Relaxed structures from a DFT study of rutile TiO2 with 1 Zr for Ti in 8 formula units; (110) film at +2% biaxial strain

They can include metastable forms, forms that only their symmetry keeps from distorting, and reference structures, such as a clean host or a free molecule. Many lattices were held, and may come from another functional. Learned potentials proposed many of the starting structures, and made any amorphous part.

A crystal, started in the rutile structure (Ti7ZrO16), relaxed in PBEsol while clamped as a (110) film:
{"group": "Cm", "cell": {"a": 13.899, "b": 6.439, "c": 6.731, "beta": 118.95}, "sites": [["O", "2a", 0.1158, 0, 0.9317], ["O", "2a", 0.1164, 0.5, 0.8173], ["O", "2a", 0.1168, 0, 0.3145], ["O", "2a", 0.1211, 0.5, 0.4384], ["O", "2a", 0.362, 0, 0.5698], ["O", "2a", 0.3642, 0.5, 0.6814], ["O", "2a", 0.3694, 0, 0.1936], ["O", "2a", 0.37, 0.5, 0.0643], ["O", "4b", 0.0027, 0.199, 0.514], ["O", "4b", 0.2324, 0.3002, 0.2355], ["O", "4b", 0.2447, 0.1945, 0.7595], ["O", "4b", 0.4897, 0.1941, 0.9952], ["Ti", "2a", 0.0002, 0.5, 0.4777], ["Ti", "2a", 0.1129, 0.5, 0.0821], ["Ti", "2a", 0.122, 0, 0.6669], ["Ti", "2a", 0.2471, 0, 0.2668], ["Ti", "2a", 0.2487, 0.5, 0.7401], ["Ti", "2a", 0.3672, 0, 0.8591], ["Ti", "2a", 0.4992, 0.5, 0.0303], ["Zr", "2a", 0.3678, 0.5, 0.3737]]}

A crystal, started in the rutile structure (Ti7ZrO16), relaxed in r2SCAN+rVV10 while clamped as a (110) film:
{"group": "Cm", "cell": {"a": 13.93, "b": 6.433, "c": 6.711, "beta": 118.79}, "sites": [["O", "2a", 0.1254, 0, 0.9276], ["O", "2a", 0.1259, 0, 0.3113], ["O", "2a", 0.129, 0.5, 0.4285], ["O", "2a", 0.1292, 0.5, 0.8125], ["O", "2a", 0.3732, 0, 0.1711], ["O", "2a", 0.3746, 0.5, 0.0546], ["O", "2a", 0.3799, 0.5, 0.6847], ["O", "2a", 0.381, 0, 0.5667], ["O", "4b", 0.0122, 0.1998, 0.5007], ["O", "4b", 0.2424, 0.3002, 0.2386], ["O", "4b", 0.2546, 0.1945, 0.7425], ["O", "4b", 0.4999, 0.1945, 0.9971], ["Ti", "2a", 0.0023, 0, 0.9757], ["Ti", "2a", 0.0039, 0.5, 0.5244], ["Ti", "2a", 0.1232, 0.5, 0.1535], ["Ti", "2a", 0.1314, 0, 0.5862], ["Ti", "2a", 0.2504, 0, 0.2174], ["Ti", "2a", 0.2522, 0.5, 0.7631], ["Ti", "2a", 0.3772, 0, 0.873], ["Zr", "2a", 0.3773, 0.5, 0.3697]]}

A crystal, started in the rutile structure (Ti7ZrO16), relaxed in LDA while clamped as a (110) film:
{"group": "Cm", "cell": {"a": 13.786, "b": 6.389, "c": 6.649, "beta": 118.83}, "sites": [["O", "2a", 0.1165, 0, 0.9317], ["O", "2a", 0.1169, 0, 0.316], ["O", "2a", 0.119, 0.5, 0.8187], ["O", "2a", 0.1202, 0.5, 0.4356], ["O", "2a", 0.3652, 0, 0.568], ["O", "2a", 0.3664, 0.5, 0.686], ["O", "2a", 0.3698, 0.5, 0.0646], ["O", "2a", 0.3703, 0, 0.1857], ["O", "4b", 0.0035, 0.1997, 0.5138], ["O", "4b", 0.2328, 0.3002, 0.237], ["O", "4b", 0.2455, 0.1947, 0.7572], ["O", "4b", 0.4907, 0.1946, 0.9951], ["Ti", "2a", 0.1138, 0.5, 0.0855], ["Ti", "2a", 0.1225, 0, 0.6651], ["Ti", "2a", 0.2431, 0, 0.2734], ["Ti", "2a", 0.2442, 0.5, 0.7346], ["Ti", "2a", 0.3681, 0, 0.8725], ["Ti", "2a", 0.4948, 0.5, 0.021], ["Ti", "2a", 0.4958, 0, 0.4761], ["Zr", "2a", 0.3682, 0.5, 0.3756]]}
